Relaxed surfaces of TiW3B4 (Pmm2)

Miller indices refer to the conventional cell with roughly a = 3.1 Å, b = 3.2 Å, c = 8.4 Å. A slab's termination, or an adsorbate's site, needn't be the most stable one. Unless it was free, the lattice is the bulk crystal's, which may come from another functional.

A (111) slab (16 B, 4 Ti and 12 W atoms), relaxed in r2SCAN with the first 16 atoms held:
32
Lattice="4.4283 0 0 2.1449 8.6842 0 0 0 21.9755" pbc="T T F"
B 4.473 5.812 6.147
B 1.169 1.517 6.159
B 3.408 4.437 6.422
W 2.262 6.387 6.448
W 3.371 2.09 6.488
B 0.109 0.112 6.601
Ti 4.452 8.114 6.708
W 1.177 3.808 6.777
B 3.425 0.806 8.26
B 2.283 5.199 8.273
W 1.211 1.511 8.446
W 4.498 5.86 8.448
W 3.425 3.204 8.892
Ti 2.283 7.567 8.897
B 1.211 3.901 9.075
B 4.498 8.23 9.072
B 1.285 0.257 10.425
B 4.551 4.647 10.429
W 3.5 0.95 10.614
W 2.33 5.309 10.595
W 1.291 2.644 10.981
Ti 4.568 6.987 11.023
B 3.471 3.355 11.201
B 2.355 7.663 11.212
W 1.324 0.376 12.673
W 4.592 4.735 12.668
B 5.677 8.393 12.836
B 2.357 4.081 12.902
W 3.529 2.103 13
Ti 2.416 6.448 13.188
B 1.305 2.69 13.316
B 4.601 7.061 13.29

A (111) slab (16 B, 4 Ti and 12 W atoms), relaxed in r2SCAN with the first 16 atoms held:
32
Lattice="4.4283 0 0 2.1449 8.6842 0 0 0 21.9755" pbc="T T F"
B 1.309 2.688 6.131
B 4.606 7.061 6.182
Ti 2.418 6.449 6.285
W 3.53 2.099 6.457
B 2.361 4.078 6.569
B 5.68 8.394 6.651
W 1.325 0.378 6.807
W 4.596 4.736 6.805
B 3.494 3.337 8.26
B 2.353 7.666 8.263
W 1.28 2.64 8.444
Ti 4.567 7.003 8.438
W 3.494 0.947 8.89
W 2.353 5.296 8.888
B 1.28 0.242 9.075
B 4.567 4.635 9.062
B 1.225 3.905 10.436
B 4.509 8.222 10.446
W 3.44 3.203 10.606
Ti 2.296 7.552 10.629
W 1.208 1.497 10.984
W 4.507 5.877 10.98
B 3.422 0.815 11.2
B 2.299 5.221 11.151
W 1.197 3.816 12.697
Ti 4.463 8.115 12.782
B 0.122 0.115 12.876
W 3.38 2.09 12.98
W 2.275 6.37 13.016
B 3.426 4.426 13.08
B 1.18 1.516 13.296
B 4.485 5.808 13.308

A (111) slab with O added as an adsorbate (32 B, 1 O, 8 Ti and 24 W atoms), relaxed in r2SCAN with the first 32 atoms held:
65
Lattice="8.8567 0 0 2.1449 8.6842 0 0 0 21.9755" pbc="T T F"
B 4.473 5.812 6.147
B 8.902 5.812 6.147
B 1.169 1.517 6.159
B 5.598 1.517 6.159
B 3.408 4.437 6.422
B 7.836 4.437 6.422
W 2.262 6.387 6.448
W 6.69 6.387 6.448
W 3.371 2.09 6.488
W 7.8 2.09 6.488
B 0.109 0.112 6.601
B 4.537 0.112 6.601
Ti 4.452 8.114 6.708
Ti 8.881 8.114 6.708
W 1.177 3.808 6.777
W 5.606 3.808 6.777
B 3.425 0.806 8.26
B 7.853 0.806 8.26
B 2.283 5.199 8.273
B 6.712 5.199 8.273
W 1.211 1.511 8.446
W 5.639 1.511 8.446
W 4.498 5.86 8.448
W 8.926 5.86 8.448
W 3.425 3.204 8.892
W 7.853 3.204 8.892
Ti 2.283 7.567 8.897
Ti 6.712 7.567 8.897
B 1.211 3.901 9.075
B 5.639 3.901 9.075
B 4.498 8.23 9.072
B 8.926 8.23 9.072
B 1.279 0.261 10.424
B 5.719 0.257 10.423
B 4.553 4.646 10.429
B 8.987 4.652 10.432
W 3.5 0.94 10.607
W 7.927 0.952 10.612
W 2.34 5.307 10.6
W 6.763 5.311 10.604
W 1.292 2.65 10.975
W 5.711 2.647 10.978
Ti 4.568 6.995 11.032
Ti 8.991 6.987 11.027
B 3.458 3.332 11.176
B 7.903 3.357 11.207
B 2.357 7.66 11.222
B 6.779 7.668 11.215
W 1.319 0.394 12.677
W 5.786 0.373 12.674
W 4.6 4.682 12.669
W 9.045 4.743 12.673
B 5.728 8.43 12.701
B 6.824 4.027 12.777
B 10.111 8.379 12.873
W 3.542 2.13 12.994
W 7.984 2.077 13.001
B 2.354 4.092 12.951
Ti 2.419 6.448 13.212
Ti 6.808 6.445 13.206
B 1.313 2.701 13.328
B 5.759 2.654 13.316
B 9.042 7.028 13.3
B 4.615 7.21 13.369
O 5.032 6.149 14.219

A (111) slab with O added as an adsorbate (32 B, 1 O, 8 Ti and 24 W atoms), relaxed in r2SCAN with the first 32 atoms held:
65
Lattice="8.8567 0 0 2.1449 8.6842 0 0 0 21.9755" pbc="T T F"
B 1.309 2.688 6.131
B 5.737 2.688 6.131
B 4.606 7.061 6.182
B 9.034 7.061 6.182
Ti 2.418 6.449 6.285
Ti 6.846 6.449 6.285
W 3.53 2.099 6.457
W 7.958 2.099 6.457
B 2.361 4.078 6.569
B 6.79 4.078 6.569
B 5.68 8.394 6.651
B 10.108 8.394 6.651
W 1.325 0.378 6.807
W 5.754 0.378 6.807
W 4.596 4.736 6.805
W 9.025 4.736 6.805
B 3.494 3.337 8.26
B 7.923 3.337 8.26
B 2.353 7.666 8.263
B 6.781 7.666 8.263
W 1.28 2.64 8.444
W 5.708 2.64 8.444
Ti 4.567 7.003 8.438
Ti 8.995 7.003 8.438
W 3.494 0.947 8.89
W 7.923 0.947 8.89
W 2.353 5.296 8.888
W 6.781 5.296 8.888
B 1.28 0.242 9.075
B 5.708 0.242 9.075
B 4.567 4.635 9.062
B 8.995 4.635 9.062
B 1.223 3.899 10.438
B 5.653 3.902 10.437
B 8.93 8.221 10.434
B 4.505 8.221 10.456
W 3.437 3.209 10.603
W 7.867 3.197 10.607
Ti 2.296 7.548 10.612
Ti 6.716 7.549 10.618
W 1.219 1.498 11.017
W 5.63 1.5 10.982
W 4.508 5.875 10.97
W 8.931 5.877 10.972
B 2.301 5.223 11.131
B 6.726 5.22 11.141
B 3.429 0.795 11.248
B 7.863 0.791 11.226
B 0.051 0.12 12.659
B 4.586 0.116 12.712
W 1.181 3.849 12.691
W 5.625 3.823 12.7
Ti 8.889 8.106 12.776
Ti 4.451 8.133 12.869
W 3.42 2.105 13.011
W 7.795 2.123 12.991
W 2.272 6.366 12.985
W 6.692 6.374 13
B 3.435 4.416 13.076
B 7.853 4.433 13.12
B 5.621 1.513 13.285
B 4.481 5.814 13.302
B 8.899 5.82 13.305
B 1.072 1.521 13.445
O 2.132 0.992 14.219
